Relaxed structures from a DFT study of an adlayer of CN on N/Ti-terminated TiN(100)

They can include metastable forms and reference structures, such as a clean host or a free molecule. Learned potentials proposed many of the starting structures, and made any amorphous part.

A slab (C5N53Ti48), relaxed in rev-vdW-DF2 with the first 48 atoms held:
106
Lattice="10.7848 0 0 -4.148 9.9552 0 0 0 22.5" pbc="T T F"
N 0.01 0 6
Ti 2.084 0.415 6
N 4.158 0.83 6
Ti 6.232 1.244 6
N 8.306 1.659 6
Ti -0.405 2.074 6
N 1.669 2.489 6
Ti 3.743 2.904 6
N 5.817 3.318 6
Ti 7.891 3.733 6
N -0.82 4.148 6
Ti 1.254 4.563 6
N 3.328 4.978 6
Ti 5.402 5.392 6
N 7.476 5.807 6
Ti -1.234 6.222 6
N 0.84 6.637 6
Ti 2.914 7.052 6
N 4.988 7.466 6
Ti 7.062 7.881 6
N -1.649 8.296 6
Ti 0.425 8.711 6
N 2.499 9.126 6
Ti 4.573 9.54 6
Ti 0.01 0 8.115
N 2.084 0.415 8.115
Ti 4.158 0.83 8.115
N 6.232 1.244 8.115
Ti 8.306 1.659 8.115
N -0.405 2.074 8.115
Ti 1.669 2.489 8.115
N 3.743 2.904 8.115
Ti 5.817 3.318 8.115
N 7.891 3.733 8.115
Ti -0.82 4.148 8.115
N 1.254 4.563 8.115
Ti 3.328 4.978 8.115
N 5.402 5.392 8.115
Ti 7.476 5.807 8.115
N -1.234 6.222 8.115
Ti 0.84 6.637 8.115
N 2.914 7.052 8.115
Ti 4.988 7.466 8.115
N 7.062 7.881 8.115
Ti -1.649 8.296 8.115
N 0.425 8.711 8.115
Ti 2.499 9.126 8.115
N 4.573 9.54 8.115
Ti 2.069 0.434 10.213
Ti 6.219 1.257 10.241
Ti 3.745 2.903 10.224
Ti 7.9 3.707 10.235
Ti 1.269 4.548 10.249
Ti 5.385 5.392 10.21
N 7.485 5.802 10.232
Ti -1.194 6.195 10.208
Ti 7.04 7.896 10.2
N -1.64 8.291 10.235
Ti 0.456 8.716 10.237
Ti 4.554 9.553 10.228
N 0 0.006 10.268
N 4.153 0.825 10.257
N 8.3 1.66 10.277
Ti -0.407 2.076 10.254
N 1.662 2.487 10.279
N 5.822 3.323 10.271
N -0.811 4.137 10.289
N 3.328 4.985 10.266
N 0.852 6.631 10.277
Ti 2.909 7.059 10.257
N 4.979 7.473 10.255
N 2.494 9.129 10.291
N 2.039 0.351 12.246
N 3.746 2.907 12.203
N 5.445 5.452 12.244
Ti 7.488 5.802 12.206
N -1.271 6.247 12.246
N 7.117 7.845 12.232
Ti -1.647 8.285 12.208
N 4.571 9.54 12.205
N 6.163 1.291 12.278
N 1.31 4.52 12.297
Ti 4.142 0.83 12.361
Ti 8.295 1.669 12.395
N -0.407 2.064 12.413
Ti 1.672 2.469 12.429
Ti 5.807 3.338 12.414
N 7.891 3.741 12.388
Ti -0.808 4.145 12.434
Ti 3.352 4.983 12.377
Ti 0.851 6.638 12.392
N 2.923 7.058 12.429
Ti 4.998 7.479 12.359
N 0.418 8.709 12.401
Ti 2.487 9.129 12.444
Ti 6.642 9.934 12.405
C 7.579 0.647 14.285
C 3.1 1.471 14.279
C 4.414 4.336 14.285
C 0.129 5.635 14.311
C 5.744 8.45 14.281
N 2.148 2.125 14.538
N 5.386 3.71 14.54
N 6.41 9.394 14.537
N -0.539 4.691 14.562
N 2.783 9.649 14.557

A slab (C5N53Ti48), relaxed in rev-vdW-DF2 with the first 48 atoms held:
106
Lattice="10.7848 0 0 -4.148 9.9552 0 0 0 22.5" pbc="T T F"
N 0.01 0 6
Ti 2.084 0.415 6
N 4.158 0.83 6
Ti 6.232 1.244 6
N 8.306 1.659 6
Ti -0.405 2.074 6
N 1.669 2.489 6
Ti 3.743 2.904 6
N 5.817 3.318 6
Ti 7.891 3.733 6
N -0.82 4.148 6
Ti 1.254 4.563 6
N 3.328 4.978 6
Ti 5.402 5.392 6
N 7.476 5.807 6
Ti -1.234 6.222 6
N 0.84 6.637 6
Ti 2.914 7.052 6
N 4.988 7.466 6
Ti 7.062 7.881 6
N -1.649 8.296 6
Ti 0.425 8.711 6
N 2.499 9.126 6
Ti 4.573 9.54 6
Ti 0.01 0 8.115
N 2.084 0.415 8.115
Ti 4.158 0.83 8.115
N 6.232 1.244 8.115
Ti 8.306 1.659 8.115
N -0.405 2.074 8.115
Ti 1.669 2.489 8.115
N 3.743 2.904 8.115
Ti 5.817 3.318 8.115
N 7.891 3.733 8.115
Ti -0.82 4.148 8.115
N 1.254 4.563 8.115
Ti 3.328 4.978 8.115
N 5.402 5.392 8.115
Ti 7.476 5.807 8.115
N -1.234 6.222 8.115
Ti 0.84 6.637 8.115
N 2.914 7.052 8.115
Ti 4.988 7.466 8.115
N 7.062 7.881 8.115
Ti -1.649 8.296 8.115
N 0.425 8.711 8.115
Ti 2.499 9.126 8.115
N 4.573 9.54 8.115
Ti 2.087 0.387 10.233
Ti 6.234 1.242 10.229
Ti -0.43 2.069 10.233
N 1.665 2.482 10.242
Ti 3.765 2.891 10.21
Ti 1.233 4.576 10.21
N 3.332 4.985 10.242
Ti 5.427 5.402 10.232
Ti -1.236 6.224 10.229
Ti 2.915 7.081 10.231
Ti 7.061 7.881 10.224
Ti 4.571 9.536 10.225
N 0.009 0.002 10.26
N 4.155 0.825 10.264
N 8.302 1.662 10.268
N 5.823 3.326 10.278
Ti 7.892 3.734 10.251
N -0.825 4.141 10.278
N 7.482 5.803 10.265
N 0.843 6.642 10.264
N 4.986 7.462 10.269
N -1.641 8.296 10.28
Ti 0.425 8.712 10.25
N 2.49 9.126 10.279
N 6.215 1.258 12.2
Ti 1.659 2.481 12.223
N 3.69 2.942 12.239
N 1.308 4.525 12.239
Ti 3.339 4.986 12.223
N -1.217 6.211 12.202
N 7.068 7.88 12.188
N 4.564 9.534 12.194
N 2.077 0.411 12.395
Ti 4.147 0.841 12.372
Ti 8.299 1.664 12.382
N -0.404 2.069 12.389
Ti 5.806 3.324 12.419
N 7.891 3.732 12.414
Ti -0.806 4.14 12.417
N 5.404 5.395 12.378
Ti 7.487 5.806 12.378
Ti 0.848 6.626 12.372
N 2.919 7.056 12.387
Ti 4.989 7.475 12.418
Ti -1.644 8.295 12.433
N 0.422 8.71 12.404
Ti 2.497 9.13 12.432
Ti -4.141 9.948 12.367
C 7.591 0.631 14.264
C 4.766 1.919 14.284
C 0.228 5.549 14.284
C -2.591 6.844 14.257
C 5.952 8.903 14.257
N 5.391 2.889 14.548
N -1.958 7.804 14.538
N 5.338 7.927 14.523
N 2.78 9.644 14.533
N -0.393 4.577 14.551

A slab (C6N54Ti48), relaxed in rev-vdW-DF2 with the first 48 atoms held:
108
Lattice="10.7848 0 0 -4.148 9.9552 0 0 0 22.5" pbc="T T F"
N 0.01 0 6
Ti 2.084 0.415 6
N 4.158 0.83 6
Ti 6.232 1.244 6
N 8.306 1.659 6
Ti -0.405 2.074 6
N 1.669 2.489 6
Ti 3.743 2.904 6
N 5.817 3.318 6
Ti 7.891 3.733 6
N -0.82 4.148 6
Ti 1.254 4.563 6
N 3.328 4.978 6
Ti 5.402 5.392 6
N 7.476 5.807 6
Ti -1.234 6.222 6
N 0.84 6.637 6
Ti 2.914 7.052 6
N 4.988 7.466 6
Ti 7.062 7.881 6
N -1.649 8.296 6
Ti 0.425 8.711 6
N 2.499 9.126 6
Ti 4.573 9.54 6
Ti 0.01 0 8.115
N 2.084 0.415 8.115
Ti 4.158 0.83 8.115
N 6.232 1.244 8.115
Ti 8.306 1.659 8.115
N -0.405 2.074 8.115
Ti 1.669 2.489 8.115
N 3.743 2.904 8.115
Ti 5.817 3.318 8.115
N 7.891 3.733 8.115
Ti -0.82 4.148 8.115
N 1.254 4.563 8.115
Ti 3.328 4.978 8.115
N 5.402 5.392 8.115
Ti 7.476 5.807 8.115
N -1.234 6.222 8.115
Ti 0.84 6.637 8.115
N 2.914 7.052 8.115
Ti 4.988 7.466 8.115
N 7.062 7.881 8.115
Ti -1.649 8.296 8.115
N 0.425 8.711 8.115
Ti 2.499 9.126 8.115
N 4.573 9.54 8.115
Ti 2.077 0.402 10.223
Ti 6.217 1.256 10.238
Ti -0.409 2.08 10.243
Ti 3.742 2.903 10.222
Ti 7.898 3.732 10.243
Ti 1.266 4.548 10.239
Ti 5.409 5.405 10.223
Ti -1.218 6.212 10.221
Ti 2.913 7.06 10.243
Ti 7.061 7.88 10.208
Ti 0.429 8.707 10.243
Ti 4.552 9.545 10.222
N 10.781 0.003 10.254
N 4.149 0.823 10.26
N 8.297 1.664 10.274
N 1.664 2.479 10.275
N 5.823 3.327 10.276
N -0.813 4.139 10.286
N 3.335 4.984 10.262
N 7.487 5.804 10.25
N 0.851 6.63 10.272
N 4.979 7.471 10.264
N -1.641 8.29 10.265
N 2.485 9.129 10.285
N 3.744 2.904 12.198
N -1.215 6.211 12.187
N 7.063 7.882 12.174
N 4.547 9.544 12.192
N 2.034 0.34 12.256
N 6.158 1.296 12.269
N 1.324 4.509 12.274
N 5.448 5.46 12.255
Ti 4.136 0.826 12.364
Ti 8.288 1.677 12.387
N -0.408 2.065 12.403
Ti 1.675 2.469 12.419
Ti 5.809 3.337 12.424
N 7.894 3.741 12.405
Ti -0.8 4.133 12.439
Ti 3.353 4.979 12.368
Ti 7.495 5.817 12.35
Ti 0.856 6.629 12.383
N 2.92 7.059 12.41
Ti 4.986 7.484 12.414
Ti -1.653 8.279 12.416
N 0.416 8.701 12.401
Ti 2.485 9.133 12.436
Ti 6.628 9.943 12.354
C -2.599 6.855 14.242
C 5.94 8.904 14.248
C 7.558 0.667 14.28
C 3.091 1.477 14.269
C 4.399 4.325 14.275
C 0.199 5.571 14.278
N 2.126 2.112 14.528
N 5.365 3.69 14.533
N -0.452 4.617 14.54
N -1.967 7.819 14.514
N 5.33 7.925 14.51
N 2.74 9.681 14.534

A slab (C6N54Ti48), relaxed in rev-vdW-DF2 with the first 48 atoms held:
108
Lattice="10.7848 0 0 -4.148 9.9552 0 0 0 22.5" pbc="T T F"
N 0.01 0 6
Ti 2.084 0.415 6
N 4.158 0.83 6
Ti 6.232 1.244 6
N 8.306 1.659 6
Ti -0.405 2.074 6
N 1.669 2.489 6
Ti 3.743 2.904 6
N 5.817 3.318 6
Ti 7.891 3.733 6
N -0.82 4.148 6
Ti 1.254 4.563 6
N 3.328 4.978 6
Ti 5.402 5.392 6
N 7.476 5.807 6
Ti -1.234 6.222 6
N 0.84 6.637 6
Ti 2.914 7.052 6
N 4.988 7.466 6
Ti 7.062 7.881 6
N -1.649 8.296 6
Ti 0.425 8.711 6
N 2.499 9.126 6
Ti 4.573 9.54 6
Ti 0.01 0 8.115
N 2.084 0.415 8.115
Ti 4.158 0.83 8.115
N 6.232 1.244 8.115
Ti 8.306 1.659 8.115
N -0.405 2.074 8.115
Ti 1.669 2.489 8.115
N 3.743 2.904 8.115
Ti 5.817 3.318 8.115
N 7.891 3.733 8.115
Ti -0.82 4.148 8.115
N 1.254 4.563 8.115
Ti 3.328 4.978 8.115
N 5.402 5.392 8.115
Ti 7.476 5.807 8.115
N -1.234 6.222 8.115
Ti 0.84 6.637 8.115
N 2.914 7.052 8.115
Ti 4.988 7.466 8.115
N 7.062 7.881 8.115
Ti -1.649 8.296 8.115
N 0.425 8.711 8.115
Ti 2.499 9.126 8.115
N 4.573 9.54 8.115
Ti 2.084 0.415 10.222
Ti 6.234 1.248 10.239
Ti -0.405 2.074 10.222
Ti 3.744 2.904 10.238
Ti 7.887 3.727 10.223
Ti 1.255 4.564 10.238
Ti 5.402 5.392 10.221
Ti -1.232 6.226 10.239
Ti 2.914 7.051 10.222
Ti 7.062 7.882 10.239
Ti 0.421 8.705 10.223
Ti 4.573 9.541 10.238
N 4.162 0.832 10.263
N 8.302 1.651 10.274
N 1.674 2.496 10.276
N 5.811 3.312 10.274
N -0.819 4.152 10.263
N 3.326 4.974 10.26
N 7.48 5.809 10.263
N 0.836 6.629 10.274
N 4.993 7.474 10.275
N -1.655 8.29 10.274
N 2.499 9.13 10.263
N -4.141 9.952 10.26
N 2.084 0.418 12.184
N -0.402 2.075 12.184
N 7.886 3.725 12.19
N 5.403 5.396 12.184
N 2.917 7.053 12.184
N 0.419 8.702 12.19
Ti 0.013 0.004 12.368
Ti 4.155 0.828 12.371
N 6.234 1.246 12.4
Ti 8.304 1.662 12.425
Ti 1.669 2.489 12.429
N 3.741 2.9 12.395
Ti 5.821 3.318 12.426
Ti -0.82 4.145 12.371
N 1.252 4.559 12.395
Ti 3.331 4.982 12.367
Ti 7.474 5.806 12.371
N -1.233 6.223 12.4
Ti 0.838 6.64 12.426
Ti 4.988 7.467 12.429
N 7.059 7.878 12.395
Ti -1.645 8.295 12.425
Ti 2.499 9.123 12.371
N 4.571 9.536 12.395
C 0.711 1.049 14.246
C 4.027 6.028 14.246
C 9.273 3.099 14.253
C 6.776 4.764 14.252
C 1.805 8.078 14.253
C -0.692 9.743 14.253
N 1.349 2.007 14.524
N 8.661 2.122 14.519
N 6.109 3.824 14.519
N 4.666 6.986 14.524
N 1.193 7.1 14.519
N -1.359 8.802 14.519

A slab (C6N54Ti48), relaxed in rev-vdW-DF2 with the first 48 atoms held:
108
Lattice="10.7848 0 0 -4.148 9.9552 0 0 0 22.5" pbc="T T F"
N 0.01 0 6
Ti 2.084 0.415 6
N 4.158 0.83 6
Ti 6.232 1.244 6
N 8.306 1.659 6
Ti -0.405 2.074 6
N 1.669 2.489 6
Ti 3.743 2.904 6
N 5.817 3.318 6
Ti 7.891 3.733 6
N -0.82 4.148 6
Ti 1.254 4.563 6
N 3.328 4.978 6
Ti 5.402 5.392 6
N 7.476 5.807 6
Ti -1.234 6.222 6
N 0.84 6.637 6
Ti 2.914 7.052 6
N 4.988 7.466 6
Ti 7.062 7.881 6
N -1.649 8.296 6
Ti 0.425 8.711 6
N 2.499 9.126 6
Ti 4.573 9.54 6
Ti 0.01 0 8.115
N 2.084 0.415 8.115
Ti 4.158 0.83 8.115
N 6.232 1.244 8.115
Ti 8.306 1.659 8.115
N -0.405 2.074 8.115
Ti 1.669 2.489 8.115
N 3.743 2.904 8.115
Ti 5.817 3.318 8.115
N 7.891 3.733 8.115
Ti -0.82 4.148 8.115
N 1.254 4.563 8.115
Ti 3.328 4.978 8.115
N 5.402 5.392 8.115
Ti 7.476 5.807 8.115
N -1.234 6.222 8.115
Ti 0.84 6.637 8.115
N 2.914 7.052 8.115
Ti 4.988 7.466 8.115
N 7.062 7.881 8.115
Ti -1.649 8.296 8.115
N 0.425 8.711 8.115
Ti 2.499 9.126 8.115
N 4.573 9.54 8.115
Ti 2.072 0.401 10.226
Ti 6.218 1.256 10.239
Ti -0.407 2.075 10.243
Ti 3.743 2.904 10.222
Ti 7.898 3.731 10.243
Ti 1.267 4.548 10.239
Ti 5.41 5.4 10.222
Ti -1.217 6.213 10.222
Ti 2.908 7.059 10.245
Ti 7.065 7.886 10.21
Ti 0.427 8.706 10.244
Ti 4.556 9.552 10.222
N -0.001 0.006 10.264
N 4.149 0.823 10.262
N 8.297 1.666 10.272
N 1.665 2.479 10.276
N 5.823 3.326 10.275
N -0.812 4.138 10.286
N 3.335 4.985 10.262
N 7.487 5.806 10.253
N 0.851 6.63 10.272
N 4.982 7.474 10.254
N -1.639 8.29 10.265
N 2.486 9.129 10.286
N 3.746 2.906 12.198
N -1.215 6.208 12.186
N 7.066 7.887 12.181
N 4.549 9.551 12.186
N 2.032 0.339 12.258
N 6.158 1.293 12.273
N 1.324 4.51 12.274
N 5.448 5.458 12.259
Ti 4.141 0.826 12.366
Ti 8.284 1.674 12.384
N -0.409 2.068 12.394
Ti 1.675 2.472 12.424
Ti 5.808 3.343 12.422
N 7.894 3.745 12.407
Ti -0.802 4.136 12.442
Ti 3.356 4.981 12.37
Ti 7.493 5.814 12.354
Ti 0.86 6.629 12.384
N 2.923 7.058 12.421
Ti 4.984 7.483 12.358
Ti -1.656 8.276 12.417
N 0.421 8.704 12.402
Ti 2.483 9.131 12.439
Ti 6.63 9.94 12.412
C 7.558 0.658 14.276
C 3.095 1.482 14.269
C 4.398 4.33 14.283
C 0.204 5.569 14.28
C -2.6 6.846 14.251
C 5.666 8.514 14.252
N 2.138 2.131 14.522
N 5.363 3.693 14.539
N -0.45 4.617 14.538
N -1.938 7.792 14.511
N 6.285 9.489 14.509
N 2.768 9.655 14.542

A slab (C6N54Ti48), relaxed in rev-vdW-DF2 with the first 48 atoms held:
108
Lattice="10.7848 0 0 -4.148 9.9552 0 0 0 22.5" pbc="T T F"
N 0.01 0 6
Ti 2.084 0.415 6
N 4.158 0.83 6
Ti 6.232 1.244 6
N 8.306 1.659 6
Ti -0.405 2.074 6
N 1.669 2.489 6
Ti 3.743 2.904 6
N 5.817 3.318 6
Ti 7.891 3.733 6
N -0.82 4.148 6
Ti 1.254 4.563 6
N 3.328 4.978 6
Ti 5.402 5.392 6
N 7.476 5.807 6
Ti -1.234 6.222 6
N 0.84 6.637 6
Ti 2.914 7.052 6
N 4.988 7.466 6
Ti 7.062 7.881 6
N -1.649 8.296 6
Ti 0.425 8.711 6
N 2.499 9.126 6
Ti 4.573 9.54 6
Ti 0.01 0 8.115
N 2.084 0.415 8.115
Ti 4.158 0.83 8.115
N 6.232 1.244 8.115
Ti 8.306 1.659 8.115
N -0.405 2.074 8.115
Ti 1.669 2.489 8.115
N 3.743 2.904 8.115
Ti 5.817 3.318 8.115
N 7.891 3.733 8.115
Ti -0.82 4.148 8.115
N 1.254 4.563 8.115
Ti 3.328 4.978 8.115
N 5.402 5.392 8.115
Ti 7.476 5.807 8.115
N -1.234 6.222 8.115
Ti 0.84 6.637 8.115
N 2.914 7.052 8.115
Ti 4.988 7.466 8.115
N 7.062 7.881 8.115
Ti -1.649 8.296 8.115
N 0.425 8.711 8.115
Ti 2.499 9.126 8.115
N 4.573 9.54 8.115
Ti 2.084 0.415 10.222
Ti 6.237 1.241 10.238
Ti -0.405 2.074 10.222
Ti 3.738 2.907 10.239
Ti 7.891 3.733 10.222
Ti 1.259 4.559 10.238
Ti 5.402 5.392 10.222
Ti -1.24 6.225 10.239
Ti 2.914 7.052 10.221
Ti 7.066 7.878 10.238
Ti 0.425 8.711 10.222
Ti 4.567 9.544 10.238
N 4.161 0.834 10.26
N 8.302 1.653 10.276
N 1.673 2.495 10.276
N 5.814 3.313 10.261
N -0.817 4.152 10.26
N 3.324 4.971 10.276
N 7.48 5.813 10.276
N 0.836 6.632 10.261
N 4.991 7.471 10.261
N -1.653 8.29 10.276
N 2.502 9.132 10.276
N -4.141 9.95 10.261
N 2.084 0.414 12.186
N -0.405 2.073 12.186
N 7.891 3.733 12.186
N 5.402 5.392 12.186
N 2.913 7.051 12.186
N 0.425 8.71 12.186
Ti 0.013 0.003 12.369
Ti 4.155 0.825 12.369
N 6.231 1.244 12.397
Ti 8.305 1.657 12.427
Ti 1.669 2.489 12.428
N 3.744 2.902 12.398
Ti 5.82 3.321 12.369
Ti -0.823 4.144 12.369
N 1.254 4.562 12.397
Ti 3.328 4.976 12.427
Ti 7.476 5.807 12.428
N -1.234 6.221 12.397
Ti 0.843 6.64 12.369
Ti 4.985 7.462 12.369
N 7.061 7.881 12.398
Ti -1.65 8.294 12.427
Ti 2.499 9.126 12.428
N 4.573 9.539 12.397
C 0.705 1.045 14.248
C 9.266 3.101 14.248
C 6.512 4.364 14.249
C 4.289 6.419 14.248
C 1.537 7.681 14.248
C -0.689 9.738 14.248
N 1.344 2.003 14.526
N 8.627 2.144 14.526
N 7.15 5.322 14.527
N 3.65 5.462 14.525
N 2.175 8.639 14.525
N -1.328 8.78 14.525

A slab (C7N55Ti48), relaxed in rev-vdW-DF2 with the first 48 atoms held:
110
Lattice="10.7848 0 0 -4.148 9.9552 0 0 0 22.5" pbc="T T F"
N 0.01 0 6
Ti 2.084 0.415 6
N 4.158 0.83 6
Ti 6.232 1.244 6
N 8.306 1.659 6
Ti -0.405 2.074 6
N 1.669 2.489 6
Ti 3.743 2.904 6
N 5.817 3.318 6
Ti 7.891 3.733 6
N -0.82 4.148 6
Ti 1.254 4.563 6
N 3.328 4.978 6
Ti 5.402 5.392 6
N 7.476 5.807 6
Ti -1.234 6.222 6
N 0.84 6.637 6
Ti 2.914 7.052 6
N 4.988 7.466 6
Ti 7.062 7.881 6
N -1.649 8.296 6
Ti 0.425 8.711 6
N 2.499 9.126 6
Ti 4.573 9.54 6
Ti 0.01 0 8.115
N 2.084 0.415 8.115
Ti 4.158 0.83 8.115
N 6.232 1.244 8.115
Ti 8.306 1.659 8.115
N -0.405 2.074 8.115
Ti 1.669 2.489 8.115
N 3.743 2.904 8.115
Ti 5.817 3.318 8.115
N 7.891 3.733 8.115
Ti -0.82 4.148 8.115
N 1.254 4.563 8.115
Ti 3.328 4.978 8.115
N 5.402 5.392 8.115
Ti 7.476 5.807 8.115
N -1.234 6.222 8.115
Ti 0.84 6.637 8.115
N 2.914 7.052 8.115
Ti 4.988 7.466 8.115
N 7.062 7.881 8.115
Ti -1.649 8.296 8.115
N 0.425 8.711 8.115
Ti 2.499 9.126 8.115
N 4.573 9.54 8.115
Ti 2.079 0.422 10.232
Ti 6.229 1.248 10.219
Ti -0.396 2.073 10.232
N 1.667 2.485 10.238
Ti 3.732 2.907 10.23
Ti 7.894 3.734 10.237
Ti 1.262 4.553 10.23
Ti 5.414 5.406 10.238
Ti -1.23 6.221 10.219
Ti 2.922 7.068 10.238
Ti 7.04 7.872 10.229
Ti 0.424 8.714 10.237
Ti 4.573 9.517 10.229
N 0.012 0.003 10.266
N 4.152 0.832 10.269
N 8.311 1.658 10.267
N 5.82 3.325 10.277
N -0.815 4.144 10.269
N 3.334 4.985 10.273
N 7.48 5.8 10.269
N 0.845 6.642 10.277
N 4.982 7.458 10.267
N -1.652 8.3 10.267
N 2.491 9.126 10.269
N 6.227 1.251 12.181
N -1.226 6.22 12.181
N 7.038 7.869 12.202
N 4.571 9.514 12.202
N 3.702 2.945 12.251
N 1.309 4.541 12.251
N 5.469 5.372 12.285
N 2.869 7.105 12.285
N 2.084 0.398 12.367
Ti 4.147 0.841 12.379
Ti 8.306 1.661 12.374
N -0.421 2.067 12.367
Ti 1.662 2.478 12.446
Ti 5.834 3.313 12.439
N 7.901 3.725 12.405
Ti -0.805 4.142 12.379
Ti 3.316 4.958 12.392
Ti 7.49 5.803 12.422
Ti 0.828 6.651 12.439
Ti -1.648 8.297 12.374
N 0.414 8.717 12.405
Ti 2.49 9.136 12.422
Ti -4.14 9.952 12.389
Ti 4.995 7.478 12.676
C 7.6 0.618 14.252
C 4.835 1.9 14.256
C -0.092 5.185 14.256
C 4.179 6.253 14.29
C -2.339 7.244 14.253
C 5.809 8.7 14.28
C 1.683 2.51 14.532
N 5.49 2.856 14.505
N 3.538 5.293 14.539
N 0.539 6.156 14.505
N 7.799 6.288 14.515
N 2.819 9.608 14.515
N 6.445 9.654 14.565
N 1.669 2.492 15.703

A slab (C7N55Ti48), relaxed in rev-vdW-DF2 with the first 48 atoms held:
110
Lattice="10.7848 0 0 -4.148 9.9552 0 0 0 22.5" pbc="T T F"
N 0.01 0 6
Ti 2.084 0.415 6
N 4.158 0.83 6
Ti 6.232 1.244 6
N 8.306 1.659 6
Ti -0.405 2.074 6
N 1.669 2.489 6
Ti 3.743 2.904 6
N 5.817 3.318 6
Ti 7.891 3.733 6
N -0.82 4.148 6
Ti 1.254 4.563 6
N 3.328 4.978 6
Ti 5.402 5.392 6
N 7.476 5.807 6
Ti -1.234 6.222 6
N 0.84 6.637 6
Ti 2.914 7.052 6
N 4.988 7.466 6
Ti 7.062 7.881 6
N -1.649 8.296 6
Ti 0.425 8.711 6
N 2.499 9.126 6
Ti 4.573 9.54 6
Ti 0.01 0 8.115
N 2.084 0.415 8.115
Ti 4.158 0.83 8.115
N 6.232 1.244 8.115
Ti 8.306 1.659 8.115
N -0.405 2.074 8.115
Ti 1.669 2.489 8.115
N 3.743 2.904 8.115
Ti 5.817 3.318 8.115
N 7.891 3.733 8.115
Ti -0.82 4.148 8.115
N 1.254 4.563 8.115
Ti 3.328 4.978 8.115
N 5.402 5.392 8.115
Ti 7.476 5.807 8.115
N -1.234 6.222 8.115
Ti 0.84 6.637 8.115
N 2.914 7.052 8.115
Ti 4.988 7.466 8.115
N 7.062 7.881 8.115
Ti -1.649 8.296 8.115
N 0.425 8.711 8.115
Ti 2.499 9.126 8.115
N 4.573 9.54 8.115
Ti 2.104 0.423 10.229
N 4.174 0.824 10.237
Ti 6.241 1.23 10.237
Ti -0.384 2.086 10.236
Ti 3.759 2.883 10.22
Ti 7.92 3.738 10.23
Ti 1.22 4.556 10.224
Ti 5.39 5.397 10.222
Ti -1.256 6.209 10.238
Ti 2.891 7.057 10.228
Ti 7.05 7.878 10.23
Ti 0.426 8.72 10.239
Ti 4.581 9.551 10.233
N 0.02 0.003 10.279
N 8.315 1.661 10.271
N 1.679 2.491 10.268
N 5.828 3.318 10.271
N -0.822 4.149 10.265
N 3.317 4.971 10.261
N 7.464 5.807 10.269
N 0.821 6.642 10.268
N 4.971 7.471 10.256
N -1.654 8.297 10.274
N 2.5 9.125 10.295
N 3.808 2.881 12.247
N 7.916 3.746 12.205
N 1.217 4.557 12.195
N 2.125 0.465 12.252
N -0.323 2.059 12.29
N 5.328 5.423 12.264
N -1.316 6.241 12.294
N 2.858 6.993 12.271
N 7.011 7.832 12.27
N 4.622 9.595 12.271
Ti 4.199 0.822 12.437
N 6.27 1.248 12.362
Ti 8.322 1.654 12.396
Ti 1.695 2.491 12.418
Ti 5.819 3.324 12.377
Ti 3.316 4.973 12.357
Ti 7.448 5.806 12.415
Ti 0.818 6.642 12.388
Ti 4.962 7.464 12.353
Ti -1.667 8.308 12.378
N 0.424 8.695 12.368
Ti -4.121 9.951 12.441
Ti 2.503 9.114 12.463
Ti -0.82 4.153 12.69
C 9.177 2.898 14.299
C 2.649 3.938 14.263
C 6.478 4.394 14.274
C -0.037 5.412 14.299
C 3.976 8.12 14.288
C -2.701 8.993 14.286
C 4.247 0.858 14.524
N 1.967 3.001 14.504
N 7.111 5.363 14.523
N 3.019 8.776 14.521
N -3.663 9.646 14.515
N 8.54 1.938 14.563
N 0.598 6.371 14.569
N 4.329 0.882 15.692

A slab (C7N55Ti48), relaxed in rev-vdW-DF2 with the first 48 atoms held:
110
Lattice="10.7848 0 0 -4.148 9.9552 0 0 0 22.5" pbc="T T F"
N 0.01 0 6
Ti 2.084 0.415 6
N 4.158 0.83 6
Ti 6.232 1.244 6
N 8.306 1.659 6
Ti -0.405 2.074 6
N 1.669 2.489 6
Ti 3.743 2.904 6
N 5.817 3.318 6
Ti 7.891 3.733 6
N -0.82 4.148 6
Ti 1.254 4.563 6
N 3.328 4.978 6
Ti 5.402 5.392 6
N 7.476 5.807 6
Ti -1.234 6.222 6
N 0.84 6.637 6
Ti 2.914 7.052 6
N 4.988 7.466 6
Ti 7.062 7.881 6
N -1.649 8.296 6
Ti 0.425 8.711 6
N 2.499 9.126 6
Ti 4.573 9.54 6
Ti 0.01 0 8.115
N 2.084 0.415 8.115
Ti 4.158 0.83 8.115
N 6.232 1.244 8.115
Ti 8.306 1.659 8.115
N -0.405 2.074 8.115
Ti 1.669 2.489 8.115
N 3.743 2.904 8.115
Ti 5.817 3.318 8.115
N 7.891 3.733 8.115
Ti -0.82 4.148 8.115
N 1.254 4.563 8.115
Ti 3.328 4.978 8.115
N 5.402 5.392 8.115
Ti 7.476 5.807 8.115
N -1.234 6.222 8.115
Ti 0.84 6.637 8.115
N 2.914 7.052 8.115
Ti 4.988 7.466 8.115
N 7.062 7.881 8.115
Ti -1.649 8.296 8.115
N 0.425 8.711 8.115
Ti 2.499 9.126 8.115
N 4.573 9.54 8.115
Ti 2.08 0.416 10.231
Ti 6.229 1.249 10.219
Ti -0.398 2.078 10.232
N 1.668 2.483 10.238
Ti 3.731 2.907 10.229
Ti 7.899 3.731 10.236
Ti 1.259 4.55 10.231
Ti 5.409 5.407 10.238
Ti -1.232 6.221 10.219
Ti 2.929 7.069 10.235
Ti 7.043 7.877 10.231
Ti 0.418 8.717 10.239
Ti 4.573 9.518 10.228
N 0.011 0.005 10.264
N 4.152 0.832 10.27
N 8.31 1.658 10.268
N 5.82 3.326 10.277
N -0.818 4.142 10.282
N 3.331 4.985 10.272
N 7.479 5.804 10.258
N 0.845 6.638 10.265
N 4.985 7.458 10.266
N -1.649 8.301 10.278
N 2.49 9.126 10.268
N 6.226 1.251 12.18
N 3.704 2.946 12.248
N -1.225 6.219 12.18
N 7.042 7.878 12.208
N 4.569 9.512 12.199
N 1.303 4.535 12.256
N 5.456 5.371 12.295
N 2.877 7.107 12.286
N 2.083 0.389 12.353
Ti 4.154 0.839 12.381
Ti 8.302 1.663 12.373
N -0.419 2.074 12.362
Ti 1.665 2.483 12.441
Ti 5.829 3.316 12.439
N 7.897 3.728 12.402
Ti -0.808 4.14 12.445
Ti 3.324 4.965 12.393
Ti 7.49 5.806 12.364
Ti 0.826 6.644 12.368
Ti -1.649 8.3 12.44
N 0.418 8.716 12.401
Ti 2.496 9.131 12.42
Ti -4.143 9.945 12.389
Ti 4.994 7.469 12.692
C 7.591 0.616 14.249
C 4.848 1.907 14.25
C 0.172 5.589 14.259
C 4.158 6.255 14.306
C -2.609 6.839 14.254
C 5.8 8.705 14.287
C 1.773 2.429 14.521
N 5.494 2.869 14.503
N -0.494 4.643 14.515
N -1.946 7.786 14.509
N 2.813 9.604 14.514
N 3.491 5.312 14.556
N 6.401 9.687 14.555
N 1.881 2.328 15.683
